Relaxed structures from a DFT study of P on O's site in Al2O3 (R-3c)

They can include metastable forms and reference structures, such as a clean host or a free molecule. Learned potentials proposed many of the starting structures, and made any amorphous part.

A periodic cell (Al76O113P, charge +2, net moment 1 μB), relaxed in HSE06:
190
Lattice="4.7596 10.9917 -4.3321 7.1393 -9.6178 -4.3321 -11.8989 -1.374 -4.3321" pbc="T T T"
Al 0.008 0.064 -11.022
Al -2.39 1.381 -10.59
Al 2.392 1.369 -10.587
O -3.068 -2.863 -9.768
O 6.232 -0.004 -9.75
O -3.111 2.862 -9.757
O -0.926 4.124 -9.754
O -3.101 5.378 -9.755
O -3.123 -5.415 -9.735
O 1.709 -2.859 -9.663
Al -0.053 -2.756 -9.665
O 4.046 -1.262 -9.744
O -3.311 0.012 -9.745
O 1.457 0.019 -9.713
O -0.737 1.288 -9.743
O 4.04 1.25 -9.746
O 1.649 2.852 -9.745
O -0.973 -4.249 -9.63
O -0.776 -1.159 -9.639
Al 0.025 -5.59 -8.866
Al -4.775 -5.511 -8.904
Al 7.147 -1.379 -8.907
Al -2.444 -1.339 -8.872
Al 2.428 -1.331 -8.88
Al -4.754 2.74 -8.911
Al 4.76 2.735 -8.907
Al -0.006 2.767 -8.907
Al -2.375 6.861 -8.909
Al 9.47 0.067 -8.505
Al -4.729 8.26 -8.462
Al -4.751 -8.243 -8.43
Al -2.395 -4.186 -8.359
Al 2.424 -4.127 -8.386
Al -4.774 0.012 -8.422
Al -0.018 0.05 -8.372
Al 4.783 0 -8.423
Al -2.385 4.118 -8.428
Al 2.373 4.097 -8.432
O -3.831 -9.604 -7.578
O -6.407 -8.368 -7.589
O -1.648 -8.368 -7.579
O -4.034 -6.762 -7.585
O 0.731 -6.772 -7.57
O -6.213 -5.5 -7.587
O 3.311 -5.499 -7.571
O -4.033 -4.235 -7.576
O 0.721 -4.207 -7.608
O 5.497 -4.23 -7.589
O -1.6 -2.654 -7.632
O -6.404 -2.639 -7.581
O 3.127 -2.627 -7.554
O 7.885 -2.639 -7.581
O -3.832 -1.382 -7.581
O 0.899 -1.398 -7.608
O 5.703 -1.374 -7.583
O -6.408 -0.12 -7.581
O 3.116 -0.116 -7.573
O 7.886 -0.11 -7.589
O -4.033 1.484 -7.583
O 0.73 1.498 -7.567
O 5.497 1.478 -7.581
O 10.265 1.453 -7.582
O -6.215 2.724 -7.59
O 3.305 2.735 -7.582
O 8.073 2.742 -7.587
O -1.459 2.754 -7.588
O -4.028 4 -7.581
O 0.724 4.01 -7.588
O 5.491 3.99 -7.599
O -6.338 5.447 -7.595
O -1.661 5.61 -7.587
O 3.089 5.593 -7.627
P -7.303 6.867 -7.58
O -3.863 6.867 -7.584
O 0.924 6.874 -7.588
O -1.656 8.126 -7.585
O -6.337 8.286 -7.572
O -4.023 9.729 -7.587
O -1.455 -5.533 -7.531
O -1.67 -0.101 -7.541
Al 4.741 5.44 -6.795
Al -7.123 -6.879 -6.746
Al -2.392 -6.898 -6.729
Al 2.387 -6.874 -6.737
Al -4.763 -2.752 -6.736
Al 0.008 -2.752 -6.691
Al 9.471 -2.818 -6.666
Al 4.784 -2.748 -6.737
Al -7.135 1.361 -6.738
Al -2.389 1.396 -6.737
Al 2.383 1.375 -6.737
Al 7.143 1.376 -6.737
Al -4.729 5.472 -6.706
Al -0.019 5.482 -6.748
Al -2.377 9.612 -6.74
Al 2.36 -9.608 -6.264
Al -4.764 -5.502 -6.259
Al 4.764 -5.494 -6.265
Al -7.126 -1.375 -6.259
Al 7.149 -1.37 -6.262
Al -9.513 2.716 -6.256
Al -4.764 2.742 -6.26
Al 4.761 2.721 -6.26
Al 0.001 2.753 -6.262
Al 2.314 6.831 -6.297
Al 7.183 6.821 -6.288
Al -2.373 6.874 -6.261
Al -0.015 -5.524 -6.236
Al 2.409 -1.379 -6.246
Al -2.387 -1.346 -6.24
O 6.214 5.469 -5.454
O 3.983 6.65 -5.529
Al 4.705 8.247 -5.494
O 6.466 8.35 -5.505
O 4.015 -9.702 -5.435
O 1.65 -8.128 -5.418
O 6.408 -8.112 -5.427
O -0.926 -6.89 -5.404
O 3.833 -6.862 -5.419
O -3.12 -5.62 -5.425
O 1.643 -5.596 -5.417
O 6.411 -5.608 -5.423
O -5.48 -4.01 -5.415
O -0.727 -4.01 -5.416
O 4.048 -4.011 -5.425
O -8.051 -2.754 -5.426
O 1.46 -2.75 -5.418
O -3.276 -2.75 -5.419
O 6.235 -2.747 -5.417
O -10.235 -1.483 -5.448
O -5.477 -1.491 -5.418
O -0.727 -1.49 -5.42
O 4.05 -1.487 -5.413
O -7.864 0.099 -5.417
O -3.12 0.122 -5.412
O 1.645 0.094 -5.42
O 6.426 0.108 -5.415
O -10.443 1.364 -5.422
O -5.686 1.371 -5.414
O -0.926 1.39 -5.431
O 3.837 1.36 -5.416
O -7.87 2.609 -5.41
O -3.112 2.643 -5.417
O 1.652 2.627 -5.416
O 6.409 2.629 -5.42
O -5.476 4.225 -5.387
O -0.728 4.236 -5.423
O 4.023 4.201 -5.427
O -3.291 5.498 -5.412
O 1.447 5.48 -5.425
O -0.716 6.76 -5.423
O 1.691 8.355 -5.401
Al 4.762 -8.216 -4.583
Al -2.389 -4.152 -4.597
Al 2.407 -4.124 -4.591
Al -9.517 -0.004 -4.573
Al -4.762 0.005 -4.578
Al -0.014 0.023 -4.6
Al 4.772 -0.005 -4.575
Al -2.367 4.122 -4.578
Al 2.37 4.11 -4.581
Al 2.382 -6.881 -4.1
Al -4.769 -2.748 -4.099
Al 0.008 -2.749 -4.143
Al 4.776 -2.748 -4.1
Al -7.143 1.342 -4.089
Al -2.391 1.398 -4.108
Al 2.392 1.376 -4.1
Al 4.767 5.425 -4.146
Al 0.001 5.495 -4.101
O 3.112 -5.389 -3.264
O 3.123 -2.873 -3.283
O -4.034 -1.266 -3.261
O -1.455 0.033 -3.306
O 3.313 0.001 -3.265
O -4.034 1.264 -3.253
O 0.733 1.273 -3.267
O -1.648 2.87 -3.258
O 3.112 2.864 -3.25
O 0.935 4.13 -3.255
O 3.126 5.411 -3.255
O 0.898 -4.104 -3.229
O -1.603 -2.847 -3.207
O 0.721 -1.292 -3.229
O -6.213 -0.01 -3.249
Al 2.424 -1.372 -2.45
Al -2.396 -1.315 -2.479
Al -0.003 2.775 -2.417
Al 0.027 0.089 -1.97
O -0.974 -1.252 -1.207

A periodic cell (Al76O113P, charge +3), relaxed in HSE06:
190
Lattice="4.7596 10.9917 -4.3321 7.1393 -9.6178 -4.3321 -11.8989 -1.374 -4.3321" pbc="T T T"
Al -0.662 -0.898 -11.473
P 0.428 0.901 -10.931
Al -2.497 1.404 -10.64
Al 0.114 -2.962 -10.499
Al 2.629 1.545 -10.518
O -3.114 -2.865 -9.758
O 4.008 -1.245 -9.775
O -3.286 0.001 -9.759
O 6.208 -0.018 -9.769
O 1.472 0.215 -9.777
O -0.667 1.394 -9.782
O -3.103 2.865 -9.751
O -3.104 5.382 -9.753
O -3.116 -5.387 -9.739
O -0.937 -4.167 -9.734
O 1.704 -2.87 -9.722
O -0.725 -1.348 -9.732
O 4.135 1.288 -9.714
O 1.687 2.908 -9.711
O -0.912 4.141 -9.741
Al 0.006 -5.529 -8.881
Al -4.764 -5.447 -8.911
Al -2.41 -1.397 -8.88
Al 2.439 -1.422 -8.854
Al 7.065 -1.416 -8.92
Al -4.763 2.749 -8.903
Al 4.809 2.789 -8.862
Al -2.377 6.864 -8.916
Al 0.037 2.871 -8.81
Al 9.29 -0.035 -8.596
Al -4.843 -8.111 -8.518
Al -2.38 -4.128 -8.407
Al 2.392 -4.149 -8.412
Al -4.763 0.007 -8.422
Al 4.777 0.016 -8.411
Al -2.379 4.127 -8.423
Al 2.42 4.151 -8.4
Al -4.738 8.231 -8.434
Al -0.001 -0.014 -8.348
O 9.926 1.432 -7.667
O -6.398 -8.393 -7.572
O -1.676 -8.343 -7.588
O -4.042 -6.765 -7.578
O 0.728 -6.759 -7.577
O -6.211 -5.499 -7.592
O -1.454 -5.491 -7.574
O 3.308 -5.507 -7.584
O -4.033 -4.231 -7.585
O 0.731 -4.234 -7.586
O 5.486 -4.24 -7.585
O -6.412 -2.638 -7.588
O -1.65 -2.635 -7.579
O 3.111 -2.644 -7.574
O 7.861 -2.634 -7.59
O -3.83 -1.37 -7.589
O 0.941 -1.371 -7.618
O 5.65 -1.389 -7.596
O 10.432 -1.235 -7.556
O -6.411 -0.118 -7.592
O -1.646 -0.096 -7.617
O 3.097 -0.104 -7.612
O 7.781 -0.129 -7.613
O -4.022 1.484 -7.586
O 0.728 1.495 -7.58
O 5.483 1.496 -7.565
O -6.211 2.732 -7.58
O -1.441 2.756 -7.585
O 3.311 2.757 -7.569
O 8 2.788 -7.588
O -4.02 3.992 -7.589
O 0.757 4.031 -7.554
O 5.487 4.026 -7.574
O -6.419 5.528 -7.552
O -1.649 5.604 -7.586
O 3.119 5.626 -7.574
O -3.831 6.858 -7.589
O 0.921 6.868 -7.589
O -6.337 7.912 -7.604
O -1.664 8.126 -7.597
O -4.095 9.796 -7.563
Al -7.127 1.368 -6.753
Al -4.712 5.455 -6.753
Al 2.383 -6.875 -6.744
Al -7.135 -6.85 -6.73
Al -2.393 -6.812 -6.73
Al 0.003 -2.756 -6.733
Al 4.756 -2.757 -6.737
Al -4.759 -2.741 -6.747
Al 9.488 -2.743 -6.723
Al -2.379 1.383 -6.741
Al 2.387 1.385 -6.729
Al 7.11 1.374 -6.739
Al -0.004 5.505 -6.732
Al 4.767 5.505 -6.732
Al -2.359 9.59 -6.748
Al 2.335 -9.612 -6.3
Al -4.765 -5.476 -6.255
Al 4.745 -5.483 -6.278
Al -7.121 -1.391 -6.282
Al 7.12 -1.369 -6.269
Al -4.755 2.737 -6.256
Al -2.388 6.856 -6.274
Al 2.367 6.857 -6.272
Al 7.15 6.856 -6.274
Al 0.009 -5.488 -6.243
Al -2.379 -1.381 -6.248
Al 2.389 -1.368 -6.231
Al 0.003 2.745 -6.214
Al -9.516 2.752 -6.247
Al 4.756 2.752 -6.235
O 3.982 -9.735 -5.504
O 1.595 8.334 -5.455
O 1.659 -8.119 -5.423
O 6.413 -8.141 -5.35
O -0.91 -6.867 -5.411
O 3.84 -6.859 -5.425
O -3.106 -5.592 -5.42
O 1.658 -5.597 -5.416
O 6.406 -5.579 -5.439
O -5.494 -4.003 -5.424
O -0.724 -4.003 -5.413
O 4.032 -4.004 -5.423
O -8.073 -2.732 -5.406
O -3.302 -2.748 -5.424
O 1.455 -2.737 -5.42
O 6.21 -2.735 -5.424
O -5.487 -1.49 -5.435
O -0.721 -1.477 -5.426
O 4.031 -1.476 -5.418
O -7.82 0.108 -5.432
O -3.097 0.11 -5.429
O 1.649 0.114 -5.417
O 6.415 0.115 -5.42
O -5.676 1.372 -5.42
O -0.92 1.369 -5.414
O 3.832 1.372 -5.41
O -7.871 2.62 -5.402
O -3.101 2.634 -5.422
O 1.652 2.633 -5.398
O 6.415 2.636 -5.41
O -5.486 4.229 -5.411
O -0.723 4.227 -5.404
O 4.026 4.234 -5.4
O -3.296 5.483 -5.423
O 1.449 5.498 -5.406
O 6.213 5.498 -5.414
O -0.753 6.738 -5.424
O 4.012 6.754 -5.404
O 6.429 8.349 -5.448
O 3.829 9.628 -5.362
O -10.286 -1.457 -5.326
O -10.458 1.34 -5.343
Al -9.404 0.002 -4.657
Al 4.692 -8.254 -4.629
Al -2.38 -4.11 -4.581
Al 2.385 -4.109 -4.581
Al -4.752 -0.01 -4.604
Al 0.002 0 -4.57
Al 4.765 0.002 -4.58
Al -2.375 4.117 -4.582
Al 2.373 4.126 -4.566
Al 4.801 8.18 -4.63
Al 2.367 -6.831 -4.098
Al -4.767 -2.759 -4.11
Al 0.006 -2.748 -4.089
Al 4.757 -2.744 -4.098
Al -7.102 1.387 -4.104
Al -2.39 1.375 -4.101
Al 2.384 1.374 -4.084
Al -0.002 5.483 -4.086
Al 4.75 5.453 -4.083
O 3.123 -5.376 -3.253
O 0.927 -4.119 -3.25
O 3.116 -2.86 -3.262
O -1.649 -2.849 -3.25
O -4.053 -1.265 -3.291
O -6.24 -0.007 -3.259
O -4.047 1.26 -3.272
O 0.726 -1.256 -3.23
O -1.454 0.008 -3.246
O 3.292 0.001 -3.232
O 0.732 1.257 -3.227
O -1.653 2.847 -3.244
O 3.101 2.861 -3.224
O 0.927 4.113 -3.229
O 3.097 5.403 -3.239
Al -2.406 -1.365 -2.495
Al 2.388 -1.394 -2.425
Al -0.008 2.74 -2.447
Al -0.006 -0.004 -1.915

A periodic cell (Al76O113P, charge +1), relaxed in HSE06:
190
Lattice="4.7596 10.9917 -4.3321 7.1393 -9.6178 -4.3321 -11.8989 -1.374 -4.3321" pbc="T T T"
Al -0.412 -0.582 -11.377
P 0.443 1.376 -11.372
Al -2.469 1.434 -10.661
Al 0.068 -2.911 -10.547
Al 2.447 1.282 -10.417
O -0.622 1.468 -9.944
O -3.113 -5.374 -9.75
O -3.101 -2.852 -9.758
O -0.716 -1.31 -9.772
O -3.283 0.024 -9.762
O 6.217 -0.017 -9.758
O -3.119 2.875 -9.751
O -0.924 4.153 -9.755
O -3.121 5.392 -9.752
O -0.929 -4.16 -9.732
O 1.677 -2.907 -9.721
O 4.053 -1.285 -9.737
O 4.085 1.249 -9.709
O 1.702 2.906 -9.671
O 1.593 -0.05 -9.513
Al 0.001 -5.531 -8.885
Al -4.758 -5.433 -8.908
Al -2.38 -1.366 -8.9
Al 7.089 -1.406 -8.913
Al -4.764 2.749 -8.902
Al 4.774 2.756 -8.885
Al -2.379 6.867 -8.908
Al 2.442 -1.441 -8.841
Al 0.036 2.843 -8.848
Al -4.914 -8.081 -8.521
Al 9.379 -0.058 -8.521
Al 2.377 -4.155 -8.416
Al -2.374 -4.125 -8.41
Al -4.757 0.01 -8.428
Al 0.124 -0.046 -8.424
Al 4.769 -0.004 -8.396
Al -2.38 4.124 -8.434
Al 2.409 4.137 -8.407
Al -4.737 8.241 -8.415
O -1.592 -0.088 -7.659
O -1.655 -8.373 -7.59
O 0.726 -6.768 -7.579
O -4.05 -6.693 -7.599
O -6.227 -5.471 -7.589
O -1.463 -5.509 -7.574
O 3.298 -5.51 -7.591
O 0.725 -4.253 -7.574
O -4.032 -4.198 -7.591
O 5.48 -4.236 -7.592
O 3.117 -2.671 -7.564
O -6.411 -2.629 -7.581
O -1.64 -2.631 -7.583
O 7.864 -2.642 -7.588
O -3.815 -1.357 -7.591
O 5.671 -1.393 -7.581
O 10.442 -1.326 -7.574
O -6.406 -0.116 -7.585
O 7.808 -0.135 -7.6
O 9.977 1.423 -7.635
O -4.017 1.482 -7.589
O 0.73 1.499 -7.574
O 5.486 1.486 -7.567
O -6.211 2.727 -7.581
O -1.442 2.748 -7.609
O 3.312 2.745 -7.56
O 7.986 2.764 -7.601
O -4.023 3.994 -7.588
O 0.743 4.029 -7.558
O 5.476 4.016 -7.576
O -6.414 5.526 -7.56
O -1.65 5.601 -7.588
O 3.111 5.616 -7.574
O -3.833 6.854 -7.582
O 0.92 6.868 -7.586
O -6.354 7.926 -7.599
O -1.654 8.122 -7.591
O -4.042 9.731 -7.558
O 0.938 -1.423 -7.528
O 3.163 -0.139 -7.497
Al -2.355 1.366 -6.768
Al -2.393 -6.891 -6.735
Al 2.373 -6.881 -6.748
Al -7.172 -6.822 -6.745
Al 0.005 -2.769 -6.716
Al 4.76 -2.758 -6.732
Al -4.754 -2.728 -6.746
Al 9.502 -2.746 -6.735
Al -7.132 1.368 -6.742
Al 2.393 1.363 -6.725
Al 7.122 1.37 -6.743
Al -4.731 5.459 -6.74
Al -0.004 5.498 -6.735
Al 4.757 5.495 -6.732
Al -2.366 9.592 -6.731
Al 2.345 -9.624 -6.287
Al -4.756 -5.474 -6.265
Al 4.73 -5.484 -6.286
Al -7.129 -1.386 -6.272
Al -2.364 -1.384 -6.261
Al 7.134 -1.37 -6.265
Al -4.749 2.728 -6.258
Al -2.383 6.852 -6.264
Al 2.369 6.858 -6.268
Al 7.123 6.87 -6.263
Al -0.009 -5.501 -6.247
Al 2.382 -1.378 -6.22
Al -9.527 2.746 -6.246
Al 0.012 2.74 -6.239
Al 4.757 2.745 -6.244
O 3.987 -9.747 -5.476
O 6.34 -8.106 -5.453
O 3.801 -6.863 -5.454
O 6.39 -5.548 -5.458
O 1.64 -8.134 -5.429
O -0.91 -6.871 -5.407
O -3.108 -5.594 -5.419
O 1.639 -5.603 -5.413
O -5.493 -3.999 -5.422
O -0.732 -4.008 -5.41
O 4.024 -4.011 -5.416
O 1.455 -2.751 -5.386
O -8.077 -2.738 -5.409
O -3.299 -2.746 -5.424
O 6.212 -2.73 -5.422
O -5.484 -1.487 -5.431
O -0.729 -1.486 -5.405
O 4.032 -1.492 -5.39
O -7.83 0.105 -5.427
O -3.091 0.106 -5.444
O 1.65 0.112 -5.395
O 6.42 0.116 -5.414
O -10.469 1.363 -5.383
O -5.675 1.365 -5.418
O -0.917 1.368 -5.423
O 3.839 1.378 -5.389
O -7.871 2.619 -5.41
O -3.096 2.627 -5.433
O 1.654 2.631 -5.4
O 6.412 2.636 -5.41
O -5.486 4.205 -5.408
O -0.725 4.224 -5.417
O 4.026 4.229 -5.402
O -3.297 5.474 -5.426
O 1.454 5.493 -5.409
O 6.207 5.495 -5.411
O -0.738 6.737 -5.423
O 4.014 6.747 -5.409
O 1.616 8.336 -5.436
O 6.411 8.361 -5.432
O 3.827 9.628 -5.381
O -10.295 -1.429 -5.305
Al 4.678 -8.248 -4.635
Al -2.384 -4.119 -4.581
Al 2.374 -4.121 -4.569
Al -9.413 0.041 -4.601
Al -4.748 -0.009 -4.596
Al -0.001 0 -4.568
Al 4.766 0.003 -4.573
Al -2.376 4.112 -4.589
Al 2.373 4.12 -4.566
Al 4.765 8.192 -4.601
Al 2.349 -6.844 -4.102
Al -4.764 -2.758 -4.105
Al -0.002 -2.745 -4.077
Al 4.747 -2.736 -4.092
Al -7.118 1.372 -4.082
Al -2.385 1.374 -4.113
Al 2.382 1.373 -4.081
Al -0.004 5.484 -4.091
Al 4.751 5.455 -4.084
O 5.323 -6.921 -3.325
O 3.076 -5.363 -3.25
O -4.041 -1.27 -3.282
O -6.225 -0.016 -3.253
O -1.461 0.001 -3.26
O -4.04 1.254 -3.276
O -1.659 2.861 -3.269
O 0.906 -4.116 -3.236
O -1.655 -2.855 -3.243
O 3.105 -2.857 -3.247
O 0.723 -1.251 -3.218
O 3.29 0.001 -3.222
O 0.727 1.259 -3.237
O 3.102 2.858 -3.229
O 0.92 4.115 -3.244
O 3.099 5.385 -3.242
Al -2.398 -1.366 -2.457
Al 2.38 -1.387 -2.409
Al -0.015 2.741 -2.445
Al -0.016 0.018 -1.911

A periodic cell (Al76O113P, net moment 1 μB), relaxed in HSE06:
190
Lattice="4.7596 10.9917 -4.3321 7.1393 -9.6178 -4.3321 -11.8989 -1.374 -4.3321" pbc="T T T"
Al 0.002 -0.012 -11.094
Al 0.017 -2.765 -10.612
Al -2.369 1.378 -10.594
Al 2.373 1.372 -10.588
O -3.112 -5.389 -9.757
O -0.91 -4.142 -9.773
O -3.083 -2.871 -9.775
O 1.659 -2.869 -9.754
O -0.704 -1.279 -9.798
O -3.295 0.002 -9.761
O 1.47 -0.014 -9.758
O -0.708 1.265 -9.774
O -0.92 4.121 -9.755
O 4.033 -1.266 -9.742
O 6.2 0.014 -9.719
O 4.01 1.257 -9.722
O -3.101 2.857 -9.744
O 1.653 2.853 -9.747
O -3.111 5.38 -9.748
Al -2.35 -1.365 -8.972
Al -4.763 -5.496 -8.904
Al 0.014 -5.488 -8.911
Al 2.394 -1.388 -8.907
Al 7.14 -1.367 -8.904
Al -4.75 2.746 -8.892
Al 0.011 2.747 -8.919
Al 4.748 2.744 -8.881
Al -2.393 6.867 -8.906
Al -2.38 -4.161 -8.461
Al 0.049 -0.007 -8.461
Al -4.761 -8.243 -8.422
Al 2.4 -4.127 -8.429
Al -4.734 -0.02 -8.411
Al 4.766 0.005 -8.403
Al 9.523 0 -8.432
Al -2.376 4.134 -8.435
Al 2.386 4.11 -8.418
Al -4.764 8.234 -8.432
O -3.821 -1.467 -7.659
O -1.582 -0.144 -7.69
O -3.842 -9.626 -7.591
O -6.409 -8.355 -7.581
O -1.687 -8.352 -7.573
O -4.035 -6.764 -7.58
O 0.709 -6.747 -7.561
O -6.221 -5.499 -7.585
O -1.461 -5.504 -7.58
O 3.31 -5.477 -7.555
O -4.033 -4.254 -7.599
O 0.755 -4.254 -7.59
O 5.503 -4.216 -7.582
O -1.562 -2.717 -7.65
O -6.422 -2.647 -7.586
O 3.126 -2.638 -7.584
O 7.876 -2.633 -7.586
O 0.959 -1.385 -7.6
O 5.69 -1.371 -7.576
O 10.451 -1.38 -7.603
O -6.392 -0.125 -7.561
O 3.122 -0.115 -7.572
O 7.874 -0.11 -7.581
O -3.991 1.479 -7.568
O 0.758 1.491 -7.604
O 5.489 1.488 -7.561
O 10.25 1.485 -7.59
O -6.201 2.738 -7.569
O 3.31 2.748 -7.569
O 8.065 2.749 -7.572
O -1.415 2.782 -7.613
O -4.018 4.004 -7.582
O 0.747 4.019 -7.574
O 5.487 4.013 -7.558
O -6.401 5.601 -7.587
O -1.649 5.607 -7.578
O 3.112 5.604 -7.579
O -3.842 6.862 -7.587
O 0.923 6.858 -7.575
O -6.407 8.123 -7.603
O -1.669 8.124 -7.566
O -4.044 9.722 -7.579
Al 0.099 -2.781 -6.753
Al 9.531 -2.748 -6.759
Al -2.223 1.396 -6.82
Al -7.138 -6.87 -6.74
Al -2.395 -6.869 -6.728
Al 2.36 -6.836 -6.7
Al -4.782 -2.776 -6.745
Al 4.771 -2.742 -6.737
Al -7.137 1.371 -6.73
Al 2.393 1.369 -6.737
Al 7.145 1.374 -6.73
Al -4.752 5.484 -6.742
Al 0.002 5.501 -6.733
Al 4.761 5.498 -6.731
Al -2.414 9.6 -6.702
Al -2.257 -1.677 -6.385
Al -4.761 -5.505 -6.26
Al -0.013 -5.51 -6.253
Al -7.184 -1.396 -6.265
Al 2.402 -1.368 -6.257
Al 7.15 -1.376 -6.258
Al -9.522 2.748 -6.261
Al 0.059 2.784 -6.258
Al -2.374 6.873 -6.263
Al 2.381 6.876 -6.254
Al 7.138 6.866 -6.256
Al 2.379 -9.591 -6.191
Al 4.763 -5.485 -6.24
Al -4.724 2.729 -6.228
Al 4.772 2.748 -6.238
O -3.317 -2.884 -5.459
O -0.656 -1.539 -5.458
O 4.034 -9.726 -5.401
O 1.632 -8.123 -5.364
O 6.407 -8.128 -5.42
O -0.927 -6.878 -5.405
O 3.838 -6.851 -5.386
O -3.111 -5.636 -5.411
O 1.642 -5.606 -5.402
O 6.417 -5.603 -5.408
O -5.508 -4.041 -5.415
O -0.721 -4.025 -5.418
O 4.04 -4.005 -5.407
O -8.092 -2.765 -5.419
O 1.495 -2.766 -5.427
O 6.223 -2.746 -5.417
O -5.599 -1.567 -5.372
O -10.259 -1.492 -5.425
O 4.041 -1.484 -5.415
P -3.196 -0.047 -5.413
O -7.889 0.108 -5.41
O 1.66 0.113 -5.419
O 6.418 0.11 -5.417
O -10.444 1.373 -5.415
O -5.759 1.404 -5.374
O -0.836 1.43 -5.448
O 3.85 1.371 -5.403
O 1.687 2.646 -5.414
O 6.423 2.631 -5.397
O -7.895 2.652 -5.404
O -3.089 2.731 -5.382
O -5.474 4.228 -5.414
O 4.043 4.235 -5.405
O -0.706 4.255 -5.413
O -3.295 5.518 -5.413
O 1.471 5.501 -5.409
O 6.223 5.493 -5.408
O -0.723 6.767 -5.416
O 4.034 6.757 -5.424
O 6.399 8.348 -5.428
O 1.653 8.357 -5.412
O 3.831 9.62 -5.433
Al 4.761 -8.236 -4.567
Al -2.376 -4.166 -4.562
Al 2.389 -4.128 -4.566
Al -9.538 -0.015 -4.575
Al -0.018 0.015 -4.605
Al 4.773 -0.002 -4.572
Al 2.397 4.128 -4.568
Al -2.357 4.18 -4.569
Al 4.755 8.244 -4.589
Al -5.08 -0.048 -4.448
Al 2.375 -6.874 -4.068
Al -4.773 -2.781 -4.086
Al 0.001 -2.753 -4.101
Al 4.756 -2.753 -4.094
Al -7.22 1.433 -4.077
Al 2.381 1.373 -4.09
Al 0.019 5.505 -4.091
Al 4.776 5.488 -4.086
Al -2.429 1.514 -4.007
O 0.921 -4.122 -3.25
O -1.666 -2.851 -3.268
O 3.105 -2.863 -3.251
O 0.715 -1.259 -3.265
O -1.474 0.028 -3.26
O 3.118 5.381 -3.255
O 3.106 -5.384 -3.24
O -4.115 -1.297 -3.171
O -6.328 0.033 -3.182
O 3.297 -0.006 -3.249
O 0.729 1.266 -3.25
O -1.63 2.909 -3.218
O 3.116 2.857 -3.242
O 0.933 4.124 -3.248
O -4.085 1.302 -3.138
Al -2.406 -1.366 -2.418
Al 2.359 -1.384 -2.416
Al 0.018 2.753 -2.396
Al -0.007 0.003 -1.94
